Relaxed point defects in Ba2SiTe4 (P21/m)

Each is one defect in a periodic cell, named by the atoms that it adds and removes. Nearby atoms may have rearranged, and its site needn't be the most stable one. Unless it was free, the lattice is the bulk crystal's, which may come from another functional.

One interstitial Si atom (Ba16Si9Te32, charge +2), loosely relaxed in r2SCAN+rVV10:
57
Lattice="-4.3698 7.6033 -9.1205 -4.3698 -7.6033 -9.1205 -14.9844 0 -0.0234" pbc="T T T"
Si -19.291 0.863 -16.547
Te -16.841 0.083 -16.128
Te -9.634 0.117 -16.035
Si -15.617 -2.146 -15.612
Si -7.987 -1.635 -15.423
Te -13.065 1.612 -14.385
Ba -11.824 -1.992 -14.206
Te -20.269 2.043 -14.197
Ba -19.152 -2.042 -14.044
Ba -16.369 2.092 -13.263
Te -15.318 -2.169 -13.154
Ba -8.716 1.94 -13.149
Te -7.547 -1.682 -12.99
Si -12.517 1.82 -11.954
Si -19.922 1.938 -11.623
Te -11.116 3.821 -11.457
Te -11.21 -3.745 -11.289
Te -18.483 -0.052 -11.257
Te -11.023 -0.071 -11.31
Te -18.549 -3.726 -11.203
Te -18.474 3.897 -11.084
Te -14.494 1.867 -10.38
Te -14.582 -5.962 -10.339
Te -6.98 -5.652 -10.194
Te -6.957 1.931 -10.128
Ba -13.662 5.606 -10.04
Ba -13.785 -1.775 -9.906
Ba -6.147 -1.84 -9.719
Ba -6.201 5.68 -9.747
Ba -10.083 1.908 -8.556
Ba -17.824 -5.479 -8.46
Ba -9.983 -5.491 -8.515
Ba -17.355 1.648 -8.426
Te -9.246 -1.886 -8.076
Te -9.307 5.652 -8.038
Te -16.746 -1.929 -7.91
Te -16.486 6.29 -7.896
Te -12.799 -3.847 -7.209
Te -12.821 3.697 -7.202
Te -12.676 0.045 -7.12
Te -5.18 0.166 -6.988
Te -4.713 3.872 -7.028
Te -5.284 -3.722 -6.824
Si -11.273 -1.943 -6.604
Si -3.76 -1.8 -6.346
Te -8.559 1.853 -5.228
Ba -7.527 -1.694 -5.065
Te -15.949 1.971 -5.139
Ba -14.857 -1.869 -4.984
Ba -12.009 1.82 -4.192
Te -10.951 -1.954 -4.103
Ba -4.38 1.962 -4.063
Te -3.269 -1.799 -3.89
Si -8.162 1.825 -2.731
Si -15.628 1.923 -2.647
Te -14.217 -0.033 -2.058
Te -6.622 -0.027 -2.084
